Relaxed surfaces of Ge3Cu2CdS8 (P2)

Miller indices refer to the conventional cell with roughly a = 5.4 Å, b = 10.2 Å, c = 5.4 Å, beta = 90.3°. A slab's termination, or an adsorbate's site, needn't be the most stable one. Unless it was free, the lattice is the bulk crystal's, which may come from another functional.

A (110) slab (3 Cd, 6 Cu, 9 Ge and 24 S atoms), relaxed in r2SCAN with the first 16 atoms held:
42
Lattice="5.3583 0 0 0.0033 11.5373 0 0 0 28.56" pbc="T T F"
S 1.255 2.515 11.756
S 4.033 8.579 11.997
Cu 2.679 6.806 12.639
S 1.406 10.561 13.132
S 4.114 5.057 13.198
Cd 2.678 3.024 13.706
Ge 5.358 8.993 13.813
S 4.1 1.118 14.359
S 1.326 7.25 14.472
Ge 2.679 11.08 14.933
Ge 5.357 5.466 15.016
S 3.952 9.292 15.496
S 1.241 3.725 15.68
Cu 5.355 1.814 16.152
S 1.255 11.473 16.563
S 4.03 5.999 16.804
S 4.175 11 7.158
S 1.4 1.561 8.302
S 4.223 7.615 8.428
Cu 3.028 9.553 8.373
Ge 5.264 0.01 8.903
S 4.065 3.612 9.415
Cd 2.949 5.734 9.363
S 1.346 9.864 9.759
Ge 2.637 2.028 10.091
Ge 0.053 8.096 10.224
S 4.02 0.397 10.752
S 1.162 6.267 10.954
Cu 5.279 4.307 11.242
Cu 2.696 4.219 17.386
S 3.977 2.382 17.865
S 1.498 7.899 18.007
Ge 0.025 6.396 18.633
Cd 2.585 0.309 18.665
S 4.145 9.952 18.984
S 1.313 4.586 19.215
Ge 5.303 2.814 19.589
Ge 2.75 8.45 19.866
S 4.049 6.64 20.37
Cu 0.391 10.613 20.409
S 1.057 1.177 20.573
S 1.592 9.1 21.536

A (110) slab (3 Cd, 6 Cu, 9 Ge and 24 S atoms), relaxed in r2SCAN with the first 16 atoms held:
42
Lattice="5.3583 0 0 0.0033 11.5373 0 0 0 28.56" pbc="T T F"
S 1.255 2.515 11.756
S 4.033 8.579 11.997
Cu 2.679 6.806 12.639
S 1.406 10.561 13.132
S 4.114 5.057 13.198
Cd 2.678 3.024 13.706
Ge 5.358 8.993 13.813
S 4.1 1.118 14.359
S 1.326 7.25 14.472
Ge 2.679 11.08 14.933
Ge 5.357 5.466 15.016
S 3.952 9.292 15.496
S 1.241 3.725 15.68
Cu 5.355 1.814 16.152
S 1.255 11.473 16.563
S 4.03 5.999 16.804
S 4.177 11.002 7.158
S 1.406 1.56 8.298
S 4.22 7.62 8.431
Cu 3.033 9.558 8.365
Ge 5.269 0.016 8.909
S 4.068 3.613 9.413
Cd 2.95 5.734 9.367
S 1.343 9.863 9.753
Ge 2.637 2.034 10.094
Ge 0.05 8.095 10.233
S 4.021 0.397 10.75
S 1.161 6.266 10.951
Cu 5.275 4.305 11.253
Cu 2.691 4.199 17.404
S 4.001 2.405 17.866
S 1.479 7.926 17.984
Ge 0.049 6.376 18.632
Cd 2.574 0.414 18.662
S 4.118 10.021 19.021
S 1.303 4.577 19.205
Ge 5.151 2.897 19.765
Ge 2.747 8.456 19.822
S 4.048 6.665 20.35
Cu 0.385 10.611 20.452
S 1.053 1.193 20.551
S 1.546 9.049 21.505

A (110) slab (3 Cd, 6 Cu, 9 Ge and 24 S atoms), relaxed in r2SCAN with the first 17 atoms held:
42
Lattice="5.3583 0 0 0.0033 11.5373 0 0 0 28.3085" pbc="T T F"
Cu 2.682 9.385 11.505
S 1.406 1.603 11.997
S 4.118 7.636 12.064
Cd 2.681 5.603 12.571
Ge 0 0.035 12.678
S 4.103 3.697 13.225
S 1.329 9.83 13.337
Ge 2.679 2.122 13.798
Ge 5.36 8.046 13.882
S 3.952 0.334 14.362
S 1.244 6.305 14.545
Cu 5.358 4.394 15.017
S 1.255 2.515 15.428
S 4.033 8.579 15.669
Cu 2.679 6.806 16.312
S 1.406 10.561 16.804
S 4.114 5.057 16.87
S 1.465 4.067 7.166
S 4.278 10.394 7.29
Ge 0.027 2.528 7.953
S 4.103 6.298 8.237
Cd 3.033 8.491 8.163
S 1.411 0.914 8.676
Ge 2.687 4.725 8.936
Ge 0.057 10.734 9.096
S 3.999 3.036 9.656
S 1.208 8.902 9.778
Cu 5.296 6.993 10.086
S 1.285 5.201 10.564
S 4.042 11.161 10.882
Cd 2.621 3.091 17.455
Ge 0.034 8.973 17.494
S 4.085 1.109 17.826
S 1.324 7.226 18.157
Ge 2.724 11.07 18.615
Ge 5.195 5.553 18.776
S 4.018 9.315 19.184
Cu 0.307 1.425 19.338
S 0.984 3.64 19.34
Cu 2.621 4.724 20.162
S 1.634 0.091 20.404
S 4.146 6.122 20.572

A (011) slab (6 Cd, 12 Cu, 18 Ge and 48 S atoms), relaxed in r2SCAN with the first 32 atoms held:
84
Lattice="10.9106 0 0 -0.0032 11.4917 0 0 0 28.6005" pbc="T T F"
Cu -0.002 3.41 11.93
Cu 5.454 3.41 11.93
S 4.109 11.175 12.455
S 9.565 11.175 12.455
S 1.317 5.209 12.605
S 6.772 5.209 12.605
Cu 5.452 7.081 13.024
Cu 10.907 7.081 13.024
S 1.246 8.959 13.453
S 6.702 8.959 13.453
S 4.048 2.927 13.714
S 9.504 2.927 13.714
Ge 5.45 10.61 14.192
Ge 10.906 10.61 14.192
Ge 2.724 4.709 14.274
Ge 8.18 4.709 14.274
S 1.339 0.871 14.708
S 6.795 0.871 14.708
S 4.132 6.368 14.805
S 9.587 6.368 14.805
Cd 2.723 8.411 15.351
Cd 8.178 8.411 15.351
Ge 5.452 2.463 15.458
Ge 10.907 2.463 15.458
S 4.199 10.286 15.972
S 9.654 10.286 15.972
S 1.4 4.164 16.06
S 6.856 4.164 16.06
Cu 5.45 5.908 16.67
Cu 10.906 5.908 16.67
S 4.109 2.181 17.195
S 9.565 2.181 17.195
S 1.714 2.984 7.709
S 6.962 2.866 7.77
S 8.975 8.365 7.929
S 3.635 8.474 7.904
Cu 0.012 1.768 8.09
S 0.954 6.441 8.639
S 6.464 6.524 8.639
Cu 0.225 4.324 8.774
Cu 5.775 4.416 8.762
S 4.025 0.526 8.949
S 9.413 0.519 8.965
Ge 10.526 8.113 9.378
Ge 5.124 8.223 9.387
Ge 2.786 2.261 9.528
Ge 8.067 2.299 9.522
S 1.126 9.839 9.702
S 6.631 9.892 9.802
S 9.48 3.943 10.209
S 4.09 4.009 10.191
Cd 8.024 6.043 10.504
Cd 2.561 6.09 10.475
Ge 10.877 11.443 10.677
Ge 5.375 11.49 10.657
S 1.384 1.68 11.281
S 6.818 1.661 11.329
S 4.144 7.759 11.346
S 9.573 7.752 11.367
S 1.24 7.733 17.282
S 6.759 7.714 17.343
Cu 5.407 9.529 17.826
Cu 10.804 9.539 17.828
S 1.136 11.437 18.252
S 6.608 11.428 18.274
S 4.034 5.489 18.389
S 9.507 5.455 18.368
Ge 0.012 1.728 18.962
Ge 5.521 1.748 18.964
Ge 2.615 7.12 18.953
Ge 8.231 7.213 19
S 1.391 3.425 19.372
S 6.814 3.492 19.351
S 3.839 8.979 19.471
S 9.571 8.853 19.628
Cd 8.485 11.081 19.78
Cd 2.906 11.349 19.874
Ge 10.848 4.923 20.289
Cu 5.5 7.987 20.329
Ge 5.264 4.813 20.453
S 1.429 6.62 20.744
S 9.748 1.428 20.762
S 4.403 1.463 20.829
S 7.027 6.591 20.808

A (011) slab (6 Cd, 12 Cu, 18 Ge and 48 S atoms), relaxed in r2SCAN with the first 32 atoms held:
84
Lattice="10.9106 0 0 -0.0032 11.4917 0 0 0 28.6005" pbc="T T F"
Cu -0.002 3.41 11.93
Cu 5.454 3.41 11.93
S 4.109 11.175 12.455
S 9.565 11.175 12.455
S 1.317 5.209 12.605
S 6.772 5.209 12.605
Cu 5.452 7.081 13.024
Cu 10.907 7.081 13.024
S 1.246 8.959 13.453
S 6.702 8.959 13.453
S 4.048 2.927 13.714
S 9.504 2.927 13.714
Ge 5.45 10.61 14.192
Ge 10.906 10.61 14.192
Ge 2.724 4.709 14.274
Ge 8.18 4.709 14.274
S 1.339 0.871 14.708
S 6.795 0.871 14.708
S 4.132 6.368 14.805
S 9.587 6.368 14.805
Cd 2.723 8.411 15.351
Cd 8.178 8.411 15.351
Ge 5.452 2.463 15.458
Ge 10.907 2.463 15.458
S 4.199 10.286 15.972
S 9.654 10.286 15.972
S 1.4 4.164 16.06
S 6.856 4.164 16.06
Cu 5.45 5.908 16.67
Cu 10.906 5.908 16.67
S 4.109 2.181 17.195
S 9.565 2.181 17.195
S 1.713 2.984 7.717
S 6.96 2.856 7.775
S 3.626 8.51 7.914
S 9.035 8.452 7.913
Cu 0.014 1.767 8.097
S 0.96 6.447 8.635
S 6.44 6.511 8.638
Cu 0.23 4.332 8.782
Cu 5.765 4.401 8.769
S 4.025 0.525 8.951
S 9.416 0.518 8.971
Ge 10.552 8.141 9.371
Ge 5.119 8.213 9.39
Ge 2.785 2.257 9.535
Ge 8.071 2.301 9.526
S 1.161 9.848 9.732
S 6.631 9.88 9.808
S 4.082 4.001 10.199
S 9.478 3.954 10.211
Cd 2.559 6.085 10.476
Cd 8.017 6.064 10.489
Ge 10.884 11.445 10.683
Ge 5.379 11.486 10.655
S 1.384 1.682 11.29
S 6.819 1.66 11.332
S 4.137 7.759 11.352
S 9.587 7.754 11.354
S 1.243 7.727 17.286
S 6.762 7.716 17.341
Cu 5.403 9.533 17.827
Cu 10.811 9.538 17.831
S 1.125 11.439 18.26
S 6.614 11.427 18.259
S 4.037 5.493 18.391
S 9.514 5.451 18.382
Ge 0.009 1.741 18.971
Ge 5.523 1.744 18.96
Ge 2.608 7.116 18.974
Ge 8.239 7.196 18.993
S 6.817 3.49 19.344
S 1.385 3.429 19.372
S 3.83 8.987 19.465
S 9.57 8.848 19.624
Cd 8.486 11.076 19.774
Cd 2.899 11.355 19.878
Cu 5.502 8.005 20.313
Ge 5.268 4.817 20.441
Ge 10.83 4.902 20.359
S 9.733 1.428 20.762
S 4.415 1.453 20.829
S 1.445 6.617 20.764
S 7.018 6.599 20.801
